Relaxed structures: P63/mmc AlTi4N3(0001) on Fm-3m LaSb(100)

17 cells of AlTi4N3(0001) on 6 of LaSb(100), with [7-5-20] along [01-3]; the film is strained by +2.2% and −3.9% in the plane and +0.7% along its normal. The learned potential PET-MAD placed the film on the substrate, for up to three pairs of terminations. DFT then relaxed up to 6 Å on each side of the interface, with the rest of the substrate held and the rest of the film rigid, and the same atoms of each slab alone.

The interface (17 Al, 24 La, 51 N, 24 Sb and 68 Ti atoms), relaxed in r2SCAN+rVV10:
184
Lattice="4.6235 9.2471 0 -9.2471 9.2471 0 0 0 35.84" pbc="T T F"
Sb -0.004 0.015 6.951
Sb -4.627 4.638 6.951
Sb -0.004 4.638 6.951
Sb -4.627 9.261 6.951
Sb -0.004 9.261 6.951
Sb -4.627 13.885 6.951
La -2.312 2.329 7.112
La -6.935 6.953 7.112
La -2.312 6.953 7.112
La 2.312 6.953 7.112
La -6.935 11.577 7.112
La -2.312 11.577 7.112
La 0.005 0.013 10.24
La -4.619 4.637 10.24
La 0.005 4.637 10.24
La -4.619 9.26 10.24
La 0.005 9.26 10.24
La -4.619 13.884 10.24
Sb -2.316 2.323 10.27
Sb -6.94 6.946 10.27
Sb -2.316 6.946 10.27
Sb 2.307 6.946 10.27
Sb -6.94 11.57 10.27
Sb -2.316 11.57 10.27
Sb -4.622 4.651 13.432
Sb -4.611 9.235 13.39
Sb -0.028 9.274 13.416
Sb -0.035 4.604 13.451
La -6.946 6.948 13.527
La -2.289 6.936 13.486
La -6.942 11.54 13.549
La 2.307 11.535 13.507
La -2.341 11.62 13.502
La 2.258 6.943 13.568
Sb 4.587 9.212 13.574
Sb -4.641 13.914 13.566
La -4.562 4.576 16.545
La -4.433 9.206 16.479
La -0.109 9.532 16.532
La 0.047 4.426 16.603
Sb -6.794 11.32 16.752
La -4.867 13.972 16.783
La -4.633 18.472 16.817
Sb -6.715 6.945 17.128
Sb -2.178 6.997 17.087
Sb 1.892 6.973 17.058
Sb 2.286 11.56 17.127
Sb -2.468 11.737 17.056
Ti -4.978 6.268 19.446
Ti -0.098 7.829 19.397
Ti -6.114 8.961 19.415
Ti -4.17 11.171 19.437
Ti -2.278 13.35 19.443
Ti -0.892 2.963 19.519
Ti 1.026 5.166 19.534
Ti -1.975 5.657 19.492
Ti 2.959 7.359 19.535
Ti -3.068 8.431 19.476
Ti 1.822 10.04 19.496
Ti -1.203 10.623 19.47
Ti -7.191 11.714 19.457
Ti 0.737 12.763 19.505
Ti -3.423 16.061 19.529
Ti -9.087 9.512 19.612
Ti -5.242 13.887 19.596
N -2.263 4.034 20.627
N -0.358 6.229 20.612
N -3.334 6.782 20.592
N -6.353 7.33 20.606
N 1.535 8.399 20.611
N -1.437 8.945 20.581
N -4.452 9.507 20.588
N -7.423 10.056 20.63
N 0.458 11.117 20.606
N -2.546 11.694 20.604
N -5.532 12.215 20.625
N -0.635 13.861 20.614
N -1.193 1.342 20.666
N 0.727 3.523 20.654
N 2.636 5.71 20.658
N -3.609 14.399 20.67
N -4.703 17.127 20.718
Ti -0.635 4.593 21.848
Ti -3.626 5.134 21.832
Ti 1.27 6.76 21.848
Ti -1.715 7.309 21.833
Ti -4.704 7.849 21.81
Ti 0.173 9.472 21.812
Ti -2.806 10.028 21.826
Ti -5.792 10.569 21.82
Ti -0.902 12.199 21.827
Ti -3.874 12.73 21.841
Ti -1.984 14.92 21.844
Ti 0.463 1.874 21.866
Ti -7.673 8.395 21.862
Ti 3.169 8.943 21.882
Ti 2.086 11.653 21.866
Ti -6.886 13.285 21.863
Ti -4.981 15.465 21.89
N -0.909 2.948 23.119
N 1 5.126 23.12
N -1.995 5.671 23.112
N -4.981 6.217 23.103
N 2.895 7.296 23.128
N -0.094 7.841 23.105
N -3.078 8.387 23.097
N -6.06 8.932 23.109
N -9.061 9.479 23.129
N 1.801 10.016 23.119
N -1.181 10.562 23.103
N -4.163 11.099 23.107
N -7.148 11.643 23.115
N 0.723 12.74 23.107
N -2.257 13.281 23.107
N -5.254 13.819 23.125
N -3.336 16.002 23.124
Ti -1.177 1.306 24.366
Ti 0.726 3.481 24.366
Ti -2.265 4.025 24.366
Ti 2.63 5.657 24.366
Ti -0.362 6.201 24.366
Ti -3.353 6.745 24.366
Ti -6.345 7.289 24.366
Ti 1.542 8.377 24.366
Ti -1.449 8.921 24.366
Ti -4.441 9.465 24.366
Ti -7.433 10.009 24.366
Ti 0.454 11.097 24.366
Ti -2.537 11.641 24.366
Ti -5.529 12.184 24.366
Ti -0.633 13.816 24.366
Ti -3.625 14.36 24.366
Ti -4.713 17.08 24.366
N 0.459 1.835 25.572
N -0.629 4.555 25.572
N -3.62 5.099 25.572
N 1.275 6.731 25.572
N -1.717 7.275 25.572
N -4.708 7.818 25.572
N -7.7 8.363 25.572
N 3.179 8.906 25.572
N 0.187 9.45 25.572
N -2.805 9.994 25.572
N -5.796 10.538 25.572
N 2.091 11.626 25.572
N -0.901 12.17 25.572
N -3.892 12.714 25.572
N -6.884 13.258 25.572
N -1.989 14.89 25.572
N -4.98 15.434 25.572
Ti -0.9 2.908 26.732
Ti 1.004 5.084 26.732
Ti -1.988 5.628 26.732
Ti -4.979 6.171 26.732
Ti 2.908 7.259 26.732
Ti -0.084 7.803 26.732
Ti -3.076 8.347 26.732
Ti -6.067 8.891 26.732
Ti -9.059 9.435 26.732
Ti 1.82 9.979 26.732
Ti -1.172 10.523 26.732
Ti -4.163 11.067 26.732
Ti -7.155 11.611 26.732
Ti 0.732 12.699 26.732
Ti -2.26 13.243 26.732
Ti -5.251 13.787 26.732
Ti -3.348 15.963 26.732
Al -1.166 1.232 28.962
Al 0.738 3.407 28.962
Al -2.254 3.951 28.962
Al 2.641 5.583 28.962
Al -0.35 6.127 28.962
Al -3.342 6.671 28.962
Al -6.334 7.215 28.962
Al 1.553 8.303 28.962
Al -1.438 8.847 28.962
Al -4.43 9.391 28.962
Al -7.422 9.935 28.962
Al 0.466 11.023 28.962
Al -2.526 11.567 28.962
Al -5.518 12.111 28.962
Al -0.622 13.742 28.962
Al -3.614 14.286 28.962
Al -4.702 17.006 28.962

The strained slab of P63/mmc AlTi4N3(0001) alone (17 Al, 51 N and 68 Ti atoms), relaxed in r2SCAN+rVV10:
136
Lattice="4.6235 9.2471 0 -9.2471 9.2471 0 0 0 23.04" pbc="T T F"
Ti -0.93 2.968 6.805
Ti 0.974 5.144 6.805
Ti -2.018 5.688 6.805
Ti -5.01 6.232 6.805
Ti 2.878 7.32 6.805
Ti -0.114 7.864 6.805
Ti -3.106 8.408 6.805
Ti -6.098 8.952 6.805
Ti -9.089 9.496 6.805
Ti 1.79 10.04 6.805
Ti -1.202 10.584 6.805
Ti -4.194 11.127 6.805
Ti -7.185 11.671 6.805
Ti 0.702 12.759 6.805
Ti -2.29 13.303 6.805
Ti -5.282 13.847 6.805
Ti -3.378 16.023 6.805
N -1.201 1.324 7.93
N 0.703 3.5 7.93
N -2.289 4.044 7.93
N 2.606 5.676 7.93
N -0.385 6.22 7.93
N -3.377 6.764 7.93
N -6.369 7.308 7.93
N 1.518 8.396 7.93
N -1.473 8.94 7.93
N -4.465 9.483 7.93
N -7.456 10.027 7.93
N 0.431 11.115 7.93
N -2.561 11.659 7.93
N -5.553 12.203 7.93
N -0.657 13.835 7.93
N -3.649 14.379 7.93
N -4.737 17.099 7.93
Ti 0.432 1.852 9.144
Ti -0.656 4.572 9.144
Ti -3.647 5.116 9.144
Ti 1.248 6.748 9.144
Ti -1.744 7.292 9.144
Ti -4.735 7.836 9.144
Ti -7.727 8.38 9.144
Ti 3.152 8.923 9.144
Ti 0.16 9.467 9.144
Ti -2.832 10.011 9.144
Ti -5.823 10.555 9.144
Ti 2.064 11.643 9.144
Ti -0.928 12.187 9.144
Ti -3.919 12.731 9.144
Ti -6.911 13.275 9.144
Ti -2.016 14.907 9.144
Ti -5.007 15.451 9.144
N -0.928 2.932 10.417
N 0.976 5.108 10.417
N -2.016 5.652 10.417
N -5.008 6.196 10.417
N 2.88 7.284 10.417
N -0.112 7.828 10.417
N -3.104 8.372 10.417
N -6.096 8.916 10.417
N -9.087 9.46 10.417
N 1.792 10.004 10.417
N -1.2 10.548 10.417
N -4.192 11.092 10.417
N -7.183 11.636 10.417
N 0.704 12.723 10.417
N -2.288 13.267 10.417
N -5.28 13.811 10.417
N -3.376 15.987 10.417
Ti -1.201 1.291 11.666
Ti 0.703 3.467 11.666
Ti -2.289 4.011 11.666
Ti 2.607 5.643 11.666
Ti -0.385 6.187 11.666
Ti -3.377 6.731 11.666
Ti -6.369 7.275 11.666
Ti 1.519 8.363 11.666
Ti -1.473 8.907 11.666
Ti -4.465 9.451 11.666
Ti -7.456 9.995 11.666
Ti 0.431 11.082 11.666
Ti -2.561 11.626 11.666
Ti -5.553 12.17 11.666
Ti -0.657 13.802 11.666
Ti -3.649 14.346 11.666
Ti -4.737 17.066 11.666
N 0.435 1.821 12.871
N -0.652 4.541 12.871
N -3.644 5.085 12.871
N 1.251 6.716 12.871
N -1.74 7.26 12.871
N -4.732 7.804 12.871
N -7.724 8.348 12.871
N 3.155 8.892 12.871
N 0.163 9.436 12.871
N -2.828 9.98 12.871
N -5.82 10.524 12.871
N 2.067 11.612 12.871
N -0.924 12.156 12.871
N -3.916 12.7 12.871
N -6.908 13.244 12.871
N -2.012 14.876 12.871
N -5.004 15.42 12.871
Ti -0.924 2.894 14.032
Ti 0.98 5.069 14.032
Ti -2.011 5.613 14.032
Ti -5.003 6.157 14.032
Ti 2.884 7.245 14.032
Ti -0.108 7.789 14.032
Ti -3.099 8.333 14.032
Ti -6.091 8.877 14.032
Ti -9.083 9.421 14.032
Ti 1.796 9.965 14.032
Ti -1.196 10.509 14.032
Ti -4.187 11.053 14.032
Ti -7.179 11.597 14.032
Ti 0.708 12.685 14.032
Ti -2.283 13.229 14.032
Ti -5.275 13.773 14.032
Ti -3.371 15.948 14.032
Al -1.19 1.218 16.262
Al 0.714 3.393 16.262
Al -2.278 3.937 16.262
Al 2.618 5.569 16.262
Al -0.374 6.113 16.262
Al -3.366 6.657 16.262
Al -6.357 7.201 16.262
Al 1.53 8.289 16.262
Al -1.462 8.833 16.262
Al -4.454 9.377 16.262
Al -7.445 9.921 16.262
Al 0.442 11.008 16.262
Al -2.55 11.552 16.262
Al -5.542 12.096 16.262
Al -0.646 13.728 16.262
Al -3.638 14.272 16.262
Al -4.726 16.992 16.262

The interface (17 Al, 24 La, 51 N, 24 Sb and 68 Ti atoms), relaxed in r2SCAN+rVV10:
184
Lattice="4.6235 9.2471 0 -9.2471 9.2471 0 0 0 35.84" pbc="T T F"
Sb -0.004 0.015 6.929
Sb -4.627 4.638 6.929
Sb -0.004 4.638 6.929
Sb -4.627 9.261 6.929
Sb -0.004 9.261 6.929
Sb -4.627 13.885 6.929
La -2.312 2.329 7.09
La -6.935 6.953 7.09
La -2.312 6.953 7.09
La 2.312 6.953 7.09
La -6.935 11.577 7.09
La -2.312 11.577 7.09
La 0.005 0.013 10.218
Sb -2.316 2.323 10.248
La -4.619 4.637 10.218
La 0.005 4.637 10.218
Sb -6.94 6.946 10.248
Sb -2.316 6.946 10.248
Sb 2.307 6.946 10.248
La -4.619 9.26 10.218
La 0.005 9.26 10.218
Sb -6.94 11.57 10.248
Sb -2.316 11.57 10.248
La -4.619 13.884 10.218
Sb -0.013 0.015 13.425
Sb 0.01 4.62 13.444
Sb 0 9.245 13.446
Sb -4.627 13.878 13.429
Sb -4.634 4.64 13.454
La -6.937 6.949 13.482
La -2.305 6.936 13.489
La 2.31 6.939 13.487
Sb -4.608 9.249 13.451
La -6.918 11.556 13.49
La -2.305 11.566 13.49
La 2.291 11.569 13.488
La 0.028 4.618 16.599
La -4.559 9.159 16.642
La 4.584 9.248 16.57
La -0.029 9.315 16.637
La -4.583 13.806 16.593
La -4.668 4.667 16.659
Sb -2.377 16.213 16.746
Sb -2.325 2.332 16.777
Sb -2.253 6.903 16.767
Sb -6.915 11.498 16.812
Sb -2.317 11.573 16.851
Sb 2.325 6.929 16.973
Al -1.572 6.337 19.442
Al -4.597 6.851 19.424
Al 2.193 10.706 19.447
Al -6.74 12.425 19.437
Al -2.991 16.759 19.433
Al 1.428 5.868 19.503
Al 3.335 7.98 19.506
Al -2.569 9.077 19.498
Al -0.784 11.281 19.475
Al -3.748 11.762 19.471
Al -1.856 14.037 19.512
Al -0.508 3.6 19.587
Al -3.504 4.189 19.591
Al 0.281 8.56 19.645
Al -5.663 9.652 19.569
Al -8.642 10.174 19.566
Al -4.806 14.46 19.643
Ti 0.878 2.615 21.722
Ti -2.128 3.148 21.718
Ti -0.217 5.34 21.744
Ti -3.204 5.888 21.72
Ti -6.207 6.432 21.698
Ti 1.69 7.513 21.721
Ti -4.291 8.589 21.733
Ti -7.286 9.148 21.729
Ti 3.581 9.688 21.741
Ti -2.388 10.776 21.702
Ti -5.385 11.333 21.704
Ti -6.481 14.044 21.738
Ti -4.567 16.221 21.716
Ti -1.321 8.036 21.751
Ti 0.597 10.243 21.762
Ti -0.504 12.938 21.759
Ti -3.467 13.482 21.77
N -0.758 2.08 22.89
N 1.132 4.261 22.892
N -1.85 4.797 22.886
N -4.845 5.347 22.885
N 3.052 6.432 22.89
N 0.055 6.978 22.896
N -2.951 7.52 22.893
N -5.923 8.066 22.885
N 1.95 9.154 22.894
N -1.035 9.691 22.894
N -4.03 10.238 22.879
N -7.013 10.783 22.883
N 0.862 11.88 22.901
N -2.122 12.406 22.9
N -5.115 12.966 22.899
N -3.213 15.137 22.886
N -4.304 17.863 22.895
Ti -0.492 3.734 24.097
Ti -3.48 4.272 24.099
Ti 1.408 5.906 24.1
Ti -1.588 6.452 24.103
Ti -4.571 6.997 24.096
Ti 3.313 8.086 24.098
Ti 0.329 8.624 24.105
Ti -2.67 9.168 24.098
Ti -5.664 9.72 24.091
Ti -8.652 10.258 24.1
Ti 2.223 10.804 24.103
Ti -0.772 11.35 24.105
Ti -3.753 11.886 24.102
Ti -6.747 12.434 24.098
Ti -1.854 14.069 24.102
Ti -4.846 14.615 24.101
Ti -2.939 16.784 24.096
N 0.867 2.653 25.361
N -2.124 3.197 25.361
N -0.221 5.373 25.361
N -3.212 5.917 25.361
N -6.204 6.461 25.361
N 1.683 7.549 25.361
N -1.308 8.093 25.361
N -4.3 8.637 25.361
N -7.292 9.181 25.361
N 3.587 9.725 25.361
N 0.595 10.268 25.361
N -2.396 10.812 25.361
N -5.388 11.356 25.361
N -0.493 12.988 25.361
N -3.484 13.532 25.361
N -6.476 14.076 25.361
N -4.572 16.252 25.361
Ti -0.77 2.127 26.607
Ti 1.134 4.303 26.607
Ti -1.857 4.847 26.607
Ti -4.849 5.391 26.607
Ti 3.038 6.479 26.607
Ti 0.046 7.023 26.607
Ti -2.945 7.567 26.607
Ti -5.937 8.111 26.607
Ti 1.95 9.199 26.607
Ti -1.042 9.742 26.607
Ti -4.033 10.287 26.607
Ti -7.025 10.83 26.607
Ti 0.862 11.918 26.607
Ti -2.129 12.462 26.607
Ti -5.121 13.006 26.607
Ti -3.217 15.182 26.607
Ti -4.305 17.902 26.607
N -0.497 3.771 27.848
N -3.489 4.315 27.848
N 1.407 5.947 27.848
N -1.585 6.491 27.848
N -4.577 7.035 27.848
N -7.568 7.579 27.848
N 3.31 8.123 27.848
N 0.319 8.667 27.848
N -2.673 9.211 27.848
N -5.665 9.755 27.848
N -8.656 10.299 27.848
N 2.222 10.842 27.848
N -0.769 11.386 27.848
N -3.761 11.93 27.848
N -6.753 12.474 27.848
N -1.857 14.106 27.848
N -4.849 14.65 27.848
Ti 0.861 2.688 28.992
Ti -2.13 3.232 28.992
Ti -0.227 5.408 28.992
Ti -3.218 5.952 28.992
Ti -6.21 6.496 28.992
Ti 1.677 7.584 28.992
Ti -1.315 8.128 28.992
Ti -4.306 8.672 28.992
Ti -7.298 9.216 28.992
Ti 3.581 9.76 28.992
Ti 0.589 10.304 28.992
Ti -2.402 10.848 28.992
Ti -5.394 11.392 28.992
Ti -0.499 13.023 28.992
Ti -3.49 13.567 28.992
Ti -6.482 14.111 28.992
Ti -4.578 16.287 28.992

The strained slab of P63/mmc AlTi4N3(0001) alone (17 Al, 51 N and 68 Ti atoms), relaxed in r2SCAN+rVV10:
136
Lattice="4.6235 9.2471 0 -9.2471 9.2471 0 0 0 23.04" pbc="T T F"
Al -0.494 3.656 6.766
Al -3.485 4.2 6.766
Al 1.411 5.832 6.766
Al -1.581 6.376 6.766
Al -4.573 6.919 6.766
Al 3.315 8.007 6.766
Al 0.323 8.551 6.766
Al -2.669 9.095 6.766
Al -5.661 9.639 6.766
Al -8.652 10.183 6.766
Al 2.227 10.727 6.766
Al -0.765 11.271 6.766
Al -3.756 11.815 6.766
Al -6.748 12.359 6.766
Al -1.853 13.991 6.766
Al -4.845 14.535 6.766
Al -2.941 16.71 6.766
Ti 0.869 2.607 8.998
Ti -2.122 3.151 8.998
Ti -0.219 5.327 8.998
Ti -3.21 5.871 8.998
Ti -6.202 6.415 8.998
Ti 1.685 7.503 8.998
Ti -1.306 8.047 8.998
Ti -4.298 8.591 8.998
Ti -7.29 9.135 8.998
Ti 3.589 9.679 8.998
Ti 0.597 10.223 8.998
Ti -2.394 10.767 8.998
Ti -5.386 11.311 8.998
Ti -0.49 12.942 8.998
Ti -3.482 13.486 8.998
Ti -6.474 14.03 8.998
Ti -4.57 16.206 8.998
N -0.764 2.077 10.164
N 1.14 4.253 10.165
N -1.852 4.796 10.165
N -4.843 5.34 10.165
N 3.044 6.428 10.165
N 0.052 6.972 10.165
N -2.94 7.516 10.164
N -5.931 8.06 10.165
N 1.956 9.148 10.165
N -1.036 9.692 10.165
N -4.027 10.236 10.165
N -7.019 10.78 10.165
N 0.868 11.868 10.165
N -2.124 12.412 10.165
N -5.115 12.956 10.165
N -3.212 15.131 10.165
N -4.299 17.851 10.165
Ti -0.492 3.728 11.377
Ti -3.484 4.273 11.377
Ti 1.411 5.905 11.377
Ti -1.58 6.449 11.377
Ti -4.572 6.992 11.377
Ti 3.315 8.08 11.377
Ti 0.323 8.624 11.377
Ti -2.668 9.168 11.377
Ti -5.66 9.712 11.377
Ti -8.652 10.256 11.377
Ti 2.227 10.8 11.377
Ti -0.764 11.344 11.377
Ti -3.756 11.888 11.377
Ti -6.748 12.432 11.377
Ti -1.852 14.064 11.377
Ti -4.844 14.608 11.377
Ti -2.94 16.784 11.377
N 0.867 2.65 12.631
N -2.125 3.193 12.631
N -0.221 5.369 12.631
N -3.213 5.913 12.631
N -6.204 6.457 12.631
N 1.683 7.545 12.631
N -1.309 8.089 12.631
N -4.3 8.633 12.631
N -7.292 9.177 12.631
N 3.587 9.721 12.631
N 0.595 10.265 12.631
N -2.397 10.809 12.631
N -5.388 11.353 12.631
N -0.493 12.984 12.631
N -3.485 13.528 12.631
N -6.476 14.072 12.631
N -4.573 16.248 12.631
Ti -0.77 2.123 13.878
Ti 1.134 4.299 13.878
Ti -1.858 4.843 13.878
Ti -4.85 5.387 13.878
Ti 3.038 6.475 13.878
Ti 0.046 7.019 13.878
Ti -2.946 7.563 13.878
Ti -5.938 8.107 13.878
Ti 1.95 9.195 13.878
Ti -1.042 9.739 13.878
Ti -4.034 10.283 13.878
Ti -7.025 10.827 13.878
Ti 0.862 11.915 13.878
Ti -2.13 12.459 13.878
Ti -5.122 13.002 13.878
Ti -3.218 15.178 13.878
Ti -4.306 17.898 13.878
N -0.498 3.767 15.119
N -3.489 4.311 15.119
N 1.406 5.943 15.119
N -1.585 6.487 15.119
N -4.577 7.031 15.119
N -7.569 7.575 15.119
N 3.31 8.119 15.119
N 0.318 8.663 15.119
N -2.673 9.207 15.119
N -5.665 9.751 15.119
N -8.657 10.295 15.119
N 2.222 10.839 15.119
N -0.77 11.383 15.119
N -3.761 11.927 15.119
N -6.753 12.47 15.119
N -1.857 14.102 15.119
N -4.849 14.646 15.119
Ti 0.861 2.684 16.263
Ti -2.131 3.228 16.263
Ti -0.227 5.404 16.263
Ti -3.219 5.948 16.263
Ti -6.21 6.492 16.263
Ti 1.677 7.58 16.263
Ti -1.315 8.124 16.263
Ti -4.307 8.668 16.263
Ti -7.298 9.212 16.263
Ti 3.581 9.756 16.263
Ti 0.589 10.3 16.263
Ti -2.403 10.844 16.263
Ti -5.394 11.388 16.263
Ti -0.499 13.019 16.263
Ti -3.491 13.563 16.263
Ti -6.482 14.107 16.263
Ti -4.579 16.283 16.263
